Relaxed structures: Cu2TeBr6

In Cu2TeBr6, a fraction x of the Br atoms was replaced by I. Every composition used one cell of 9 atoms with 6 of these sites, and the atoms and the lattice relaxed.

Cu2TeBr6 (R-3), relaxed in vdW-DF2 (VASP):
{"group": "R-3", "cell": {"a": 7.051, "c": 19.932}, "sites": [["Br", "18f", 0.006, 0.3482, 0.2494], ["Cu", "6c", 0, 0, 0.2549], ["Te", "3a", 0, 0, 0]]}

Cu2TeBr6 (R-3), relaxed in PBEsol+D3(BJ) (GPAW):
{"group": "R-3", "cell": {"a": 6.634, "c": 18.162}, "sites": [["Br", "18f", 0.0085, 0.3179, 0.5807], ["Cu", "6c", 0, 0, 0.2573], ["Te", "3a", 0, 0, 0]]}

Cu2TeBr6 (R-3), relaxed in r2SCAN+rVV10 (our DFT code):
{"group": "R-3", "cell": {"a": 6.762, "c": 18.895}, "sites": [["Br", "18f", 0.0073, 0.3487, 0.2492], ["Cu", "6c", 0, 0, 0.257], ["Te", "3a", 0, 0, 0]]}

Cu2TeBr6 (R-3), relaxed in LDA (CP2K):
{"group": "R-3", "cell": {"a": 6.697, "c": 18.383}, "sites": [["Br", "18f", 0.0047, 0.3176, 0.581], ["Cu", "6c", 0, 0, 0.2572], ["Te", "3a", 0, 0, 0]]}

Cu2TeI2Br4 (P-1), relaxed in rVV10 (our DFT code):
{"group": "P-1", "cell": {"a": 6.92, "b": 7.063, "c": 7.595, "alpha": 63.8, "beta": 64.44, "gamma": 61.12}, "sites": [["Br", "2i", 0.08, 0.7501, 0.7538], ["Br", "2i", 0.402, 0.099, 0.75], ["Cu", "2i", 0.2725, 0.2467, 0.2313], ["I", "2i", 0.2781, 0.5807, 0.2701], ["Te", "1a", 0, 0, 0]]}

Cu2TeI2Br4 (P-1), relaxed in vdW-DF2 (VASP):
{"group": "P-1", "cell": {"a": 7.101, "b": 7.34, "c": 7.796, "alpha": 65.14, "beta": 67.92, "gamma": 61.31}, "sites": [["Br", "2i", 0.0601, 0.7541, 0.7626], ["Br", "2i", 0.3882, 0.0854, 0.7579], ["Cu", "2i", 0.283, 0.2538, 0.2299], ["I", "2i", 0.2832, 0.5831, 0.2719], ["Te", "1a", 0, 0, 0]]}

Cu2TeI2Br4 (P-1), relaxed in r2SCAN+rVV10 (our DFT code):
{"group": "P-1", "cell": {"a": 6.834, "b": 6.992, "c": 7.547, "alpha": 64.14, "beta": 64.77, "gamma": 61.17}, "sites": [["Br", "2i", 0.0725, 0.7527, 0.76], ["Br", "2i", 0.3992, 0.0917, 0.7531], ["Cu", "2i", 0.2769, 0.251, 0.2213], ["I", "2i", 0.2743, 0.5838, 0.266], ["Te", "1a", 0, 0, 0]]}

Cu2TeI2Br4 (P-1), relaxed in HSE06+D3(BJ) (our DFT code):
{"group": "P-1", "cell": {"a": 6.766, "b": 6.912, "c": 7.44, "alpha": 63.62, "beta": 63.8, "gamma": 61.16}, "sites": [["Br", "2i", 0.0829, 0.7547, 0.7566], ["Br", "2i", 0.3955, 0.1005, 0.7489], ["Cu", "2i", 0.2777, 0.2529, 0.2128], ["I", "2i", 0.2723, 0.5893, 0.266], ["Te", "1a", 0, 0, 0]]}

Cu2TeI3Br3 (P1), relaxed in rVV10 (our DFT code):
9
Lattice="-2.1125 3.5389 -6.6353 4.1465 0.0173 -6.6018 -2.0951 -3.4739 -6.6067" pbc="T T T"
Cu 0.003 0.002 -14.779
Br 1.938 1.25 -11.616
I -2.085 1.202 -11.52
I 0.029 -2.063 -11.433
I -0.026 2.107 -8.359
Br -2.055 -1.191 -8.303
Br 2.037 -1.163 -8.23
Te 4.129 0.013 -6.626
Cu -0.069 0.19 -5.11

Cu2TeI3Br3 (P1), relaxed in vdW-DF2 (VASP):
9
Lattice="-2.1881 3.7425 -7.0621 4.2791 0.1278 -6.9643 -2.1884 -3.488 -6.9283" pbc="T T T"
Cu -0.036 0.195 -15.591
Br 2.031 1.53 -12.343
I -2.213 1.447 -12.226
I -0.002 -1.962 -12.059
I -0.043 2.319 -8.866
Br -2.184 -1.175 -8.698
Br 2.137 -1.117 -8.623
Te 4.268 0.125 -6.988
Cu -0.068 0.294 -5.39

Cu2TeI3Br3 (P1), relaxed in PBEsol+D3(BJ) (GPAW) (doubtful: this method may have relaxed the cell to another structure than the given one):
9
Lattice="-2.0735 3.1412 -6.1445 4.0617 -0.2002 -6.2234 -2.0564 -3.5128 -6.3439" pbc="T T T"
Cu -0.071 -0.544 -13.828
Te 1.937 2.939 -12.285
I -2.044 0.868 -10.904
I 0.055 -2.388 -10.709
Br 1.911 0.784 -10.681
Br -2.059 -1.407 -7.979
Br 2.083 -1.365 -7.832
I -0.065 1.567 -7.641
Cu -0.032 0.199 -5.356

Cu2TeI3Br3 (P1), relaxed in r2SCAN+rVV10 (our DFT code):
9
Lattice="-2.0815 3.4854 -6.616 4.1139 0.0118 -6.5943 -2.0696 -3.4413 -6.5963" pbc="T T T"
Cu 0.016 -0.025 -14.69
Br 1.969 1.252 -11.61
I -2.081 1.186 -11.535
I 0.046 -2.09 -11.44
Br -2.06 -1.213 -8.261
I -0.027 2.107 -8.305
Br 2.064 -1.174 -8.188
Te 4.093 0.006 -6.616
Cu -0.056 0.186 -5.175

Cu2TeI3Br3 (P1), relaxed in HSE06+D3(BJ) (our DFT code) (doubtful: this method may have relaxed the cell to another structure than the given one):
9
Lattice="-2.1145 3.2444 -6.3321 4.1012 -0.1388 -6.3654 -2.0894 -3.4788 -6.4619" pbc="T T T"
Te -0.149 -0.377 -19.066
Cu -0.079 -0.399 -14.122
I -2.158 0.989 -11.186
I 0.062 -2.327 -11.003
Br 1.935 0.975 -10.99
Br -2.097 -1.391 -8.102
Br 2.115 -1.292 -7.933
I -0.103 1.718 -7.838
Cu -0.039 0.237 -5.557

Cu2TeI3Br3 (P1), relaxed in LDA (CP2K) (doubtful: this method may have relaxed the cell to another structure than the given one):
9
Lattice="-2.1519 3.1728 -6.2712 4.1226 -0.2142 -6.3276 -2.1166 -3.5402 -6.4736" pbc="T T T"
Cu -0.139 -0.561 -14.086
Te 1.92 2.959 -12.518
I -2.167 0.909 -11.157
I -0.006 -2.429 -10.931
Br 1.964 0.783 -10.888
Br -2.184 -1.401 -8.124
Br 2.114 -1.415 -7.962
I -0.076 1.569 -7.757
Cu -0.04 0.217 -5.466

Cu2TeI5Br (P1), relaxed in rVV10 (our DFT code):
9
Lattice="-2.0846 3.6813 -6.7932 4.2209 0.0104 -6.8037 -2.0506 -3.6015 -6.7608" pbc="T T T"
Cu 0.105 0.151 -15.156
I 1.96 1.199 -11.85
I 0.092 -2.263 -11.789
I -2.003 1.184 -11.813
I -1.914 -1.129 -8.547
Br 2.104 -1.149 -8.472
I 0.038 2.347 -8.548
Te 4.2 0 -6.828
Cu -0.017 0.033 -5.233

Cu2TeI5Br (P1), relaxed in vdW-DF2 (VASP):
9
Lattice="-2.1965 3.7985 -7.1905 4.3352 0.0002 -7.1731 -2.1515 -3.7208 -7.1613" pbc="T T T"
Cu 0.038 0.134 -16.011
I 0.03 -2.382 -12.512
I -2.182 1.234 -12.544
I 1.999 1.253 -12.547
I -2.058 -1.2 -9.026
I -0.013 2.466 -9.012
Br 2.201 -1.22 -8.895
Te 4.321 -0.009 -7.195
Cu -0.052 0.036 -5.532

Cu2TeI5Br (P1), relaxed in r2SCAN+rVV10 (our DFT code):
9
Lattice="-2.0684 3.6446 -6.796 4.1734 0.0103 -6.802 -2.0296 -3.5569 -6.7605" pbc="T T T"
Cu 0.101 0.15 -15.096
I 1.966 1.219 -11.877
I 0.091 -2.267 -11.823
I -2.025 1.192 -11.845
I -1.929 -1.14 -8.521
I 0.021 2.366 -8.52
Br 2.119 -1.152 -8.433
Te 4.152 -0.001 -6.824
Cu -0.021 0.035 -5.297

Cu2TeI5Br (P1), relaxed in HSE06+D3(BJ) (our DFT code):
9
Lattice="-2.0247 3.591 -6.5806 4.1272 0.0081 -6.6003 -1.9898 -3.5143 -6.5505" pbc="T T T"
Cu 0.125 0.152 -14.591
I 1.921 1.211 -11.486
I 0.151 -2.226 -11.434
I -1.968 1.118 -11.448
I -1.842 -1.147 -8.263
I 0.003 2.293 -8.266
Br 2.093 -1.076 -8.212
Te 4.104 -0.006 -6.617
Cu -0.009 0.028 -5.209

Cu2TeI6 (R-3), relaxed in vdW-DF2 (VASP):
{"group": "R-3", "cell": {"a": 7.596, "c": 21.794}, "sites": [["Cu", "6c", 0, 0, 0.2566], ["I", "18f", 0.005, 0.6794, 0.5824], ["Te", "3a", 0, 0, 0]]}

Cu2TeI6 (R-3), relaxed in r2SCAN+rVV10 (our DFT code):
{"group": "R-3", "cell": {"a": 7.267, "c": 20.603}, "sites": [["Cu", "6c", 0, 0, 0.2593], ["I", "18f", 0.0054, 0.3251, 0.5823], ["Te", "3a", 0, 0, 0]]}

Cu2TeI6 (R-3), relaxed in HSE06+D3(BJ) (our DFT code):
{"group": "R-3", "cell": {"a": 7.163, "c": 19.933}, "sites": [["Cu", "6c", 0, 0, 0.2621], ["I", "18f", 0.0095, 0.3546, 0.2478], ["Te", "3a", 0, 0, 0]]}
